Relaxed surfaces of Fe (Im-3m)

Miller indices refer to the conventional cell with roughly a = 2.9 Å. A slab's termination, or an adsorbate's site, needn't be the most stable one. Unless it was free, the lattice is the bulk crystal's, which may come from another functional.

A (110) slab with O added as an adsorbate (Fe35O, net moment 96.2 μB), relaxed in r2SCAN with the first 21 atoms held:
36
Lattice="-4.1371 4.6805 0 -6.6193 -2.3403 0 0 0 22.2469" pbc="T T F"
Fe -7.447 0 5.862
Fe -4.964 0 5.862
Fe -2.482 0 5.862
Fe 0 0 5.862
Fe -8.274 2.34 5.862
Fe -5.792 2.34 5.862
Fe -3.31 2.34 5.862
Fe -5.792 -1.17 7.854
Fe -3.31 -1.17 7.854
Fe -9.102 1.17 7.854
Fe -6.619 1.17 7.854
Fe -4.137 1.17 7.854
Fe -1.655 1.17 7.854
Fe -4.964 3.51 7.854
Fe -7.447 0 9.873
Fe -4.964 0 9.873
Fe -2.482 0 9.873
Fe 0 0 9.873
Fe -8.274 2.34 9.873
Fe -5.792 2.34 9.873
Fe -3.31 2.34 9.873
Fe -5.811 -1.165 11.898
Fe -3.328 -1.165 11.896
Fe -9.114 1.176 11.874
Fe -6.628 1.181 11.881
Fe -4.143 1.179 11.9
Fe -1.664 1.172 11.909
Fe -4.975 3.526 11.9
Fe -7.487 0.044 13.87
Fe -5.022 0.039 13.873
Fe -2.552 0.011 13.904
Fe -3.364 2.349 13.925
Fe -8.296 2.399 13.933
Fe -5.836 2.367 13.86
Fe -0.1 0.081 14.01
O -9.541 1.48 15.015

A (110) slab with O added as an adsorbate (Fe35O, net moment 96.1 μB), relaxed in r2SCAN with the first 21 atoms held:
36
Lattice="-4.1371 4.6805 0 -6.6193 -2.3403 0 0 0 22.2469" pbc="T T F"
Fe -7.447 0 5.862
Fe -4.964 0 5.862
Fe -2.482 0 5.862
Fe 0 0 5.862
Fe -8.274 2.34 5.862
Fe -5.792 2.34 5.862
Fe -3.31 2.34 5.862
Fe -5.792 -1.17 7.854
Fe -3.31 -1.17 7.854
Fe -9.102 1.17 7.854
Fe -6.619 1.17 7.854
Fe -4.137 1.17 7.854
Fe -1.655 1.17 7.854
Fe -4.964 3.51 7.854
Fe -7.447 0 9.873
Fe -4.964 0 9.873
Fe -2.482 0 9.873
Fe 0 0 9.873
Fe -8.274 2.34 9.873
Fe -5.792 2.34 9.873
Fe -3.31 2.34 9.873
Fe -5.792 -1.17 11.855
Fe -9.093 1.175 11.912
Fe -6.628 1.165 11.912
Fe -4.127 1.187 11.872
Fe -1.645 1.174 11.91
Fe -7.457 3.506 11.91
Fe -4.975 3.493 11.872
Fe -2.482 0 13.862
Fe -4.894 0.097 13.873
Fe -3.279 2.33 13.887
Fe -5.823 2.351 13.887
Fe -4.207 4.583 13.873
Fe -7.397 0.008 14.028
Fe -8.324 2.332 14.028
O -5.792 -1.17 14.896
